Relaxed structures from a DFT study of gaseous GaCl3(thf); name: trichloro(tetrahydrofuran)gallium

They can include metastable forms and fragments. An ion may have rearranged or come apart. Learned potentials proposed many of the starting structures.

The neutral form of GaCl3(thf) (4 C, 3 Cl, 1 Ga, 8 H and 1 O atoms, singlet), relaxed in ωB97X-D3(BJ):
17
pbc="F F F"
Ga 0.743 -1.859 -1.436
Cl 2.661 -0.893 -1.225
Cl -0.211 -1.63 -3.341
Cl 0.522 -3.714 -0.389
C 0.212 0.924 1.39
C -0.754 1.584 0.403
C -0.599 0.714 -0.834
O -0.344 -0.625 -0.302
C -0.002 -0.557 1.121
H 0.009 1.184 2.438
H 1.252 1.202 1.156
H -0.51 2.635 0.194
H -1.788 1.539 0.78
H 0.269 1.009 -1.443
H -1.489 0.644 -1.473
H -0.855 -0.978 1.674
H 0.886 -1.18 1.289

The cation of GaCl3(thf) (4 C, 3 Cl, 1 Ga, 8 H and 1 O atoms, charge +1, doublet), relaxed in ωB97X-D3(BJ):
17
pbc="F F F"
Ga 0.621 -1.98 -1.323
Cl 1.917 -1.201 -2.952
Cl -0.639 -1.9 -3.151
Cl 0.969 -3.654 -0.138
C -0.065 0.934 1.605
C -0.758 1.579 0.4
C -0.121 0.873 -0.782
O 0.146 -0.49 -0.259
C 0.008 -0.533 1.224
H -0.622 1.073 2.542
H 0.946 1.347 1.745
H -0.6 2.665 0.348
H -1.842 1.392 0.423
H 0.85 1.298 -1.073
H -0.768 0.762 -1.662
H -0.917 -1.088 1.438
H 0.876 -1.077 1.616

The anion of GaCl3(thf) (4 C, 3 Cl, 1 Ga, 8 H and 1 O atoms, charge -1, doublet), relaxed in ωB97X-D3(BJ):
17
pbc="F F F"
Ga 2.335 -2.493 -0.932
Cl 3.175 -1.519 0.914
Cl 2.374 -0.951 -2.57
Cl 0.166 -2.913 -0.497
C -0.291 0.383 1.264
C 0.374 1.07 0.05
C -0.685 0.932 -1.046
O -1.936 0.956 -0.355
C -1.736 0.13 0.791
H -0.265 1.032 2.154
H 0.217 -0.559 1.516
H 1.326 0.602 -0.232
H 0.565 2.135 0.26
H -0.563 -0.026 -1.584
H -0.687 1.754 -1.778
H -2.504 0.398 1.534
H -1.866 -0.932 0.511

The neutral form of GaCl2(thf) (4 C, 2 Cl, 1 Ga, 8 H and 1 O atoms, doublet), relaxed in ωB97X-D3(BJ):
16
pbc="F F F"
Ga 2.444 0.131 0.924
Cl 3.402 1.237 -0.703
Cl 1.26 1.419 2.263
C -0.926 0.733 -0.638
C -1.392 -0.194 0.506
C -0.25 -1.208 0.672
O 0.847 -0.708 -0.136
C 0.243 -0.019 -1.261
H -1.717 0.937 -1.373
H -0.573 1.693 -0.234
H -1.55 0.375 1.432
H -2.33 -0.711 0.258
H 0.118 -1.302 1.702
H -0.511 -2.206 0.286
H 1.017 0.61 -1.716
H -0.083 -0.787 -1.982

The cation of GaCl2(thf) (4 C, 2 Cl, 1 Ga, 8 H and 1 O atoms, charge +1, singlet), relaxed in ωB97X-D3(BJ):
16
pbc="F F F"
Ga 2.573 -0.142 0.598
Cl 3.728 0.485 -0.999
Cl 2.827 -0.856 2.523
C -1.276 0.616 -0.855
C -1.577 -0.463 0.19
C -0.366 -0.413 1.102
O 0.742 -0.038 0.174
C 0.202 0.429 -1.138
H -1.872 0.5 -1.771
H -1.466 1.622 -0.449
H -2.502 -0.269 0.749
H -1.664 -1.455 -0.281
H -0.422 0.38 1.86
H -0.089 -1.367 1.568
H 0.749 1.341 -1.407
H 0.412 -0.37 -1.864

The anion of GaCl2(thf) (4 C, 2 Cl, 1 Ga, 8 H and 1 O atoms, charge -1, singlet), relaxed in ωB97X-D3(BJ):
16
pbc="F F F"
Ga -3.235 2.661 -0.988
Cl -2.727 2.154 1.265
Cl -1.301 1.687 -1.961
C 0.547 0.305 0.892
C 1.453 -0.02 -0.317
C 0.863 -1.331 -0.862
O 0.178 -1.932 0.232
C -0.475 -0.839 0.888
H 0.039 1.274 0.792
H 1.126 0.308 1.83
H 2.501 -0.162 -0.004
H 1.419 0.774 -1.077
H 0.149 -1.114 -1.679
H 1.617 -2.049 -1.225
H -1.376 -0.539 0.324
H -0.779 -1.177 1.89
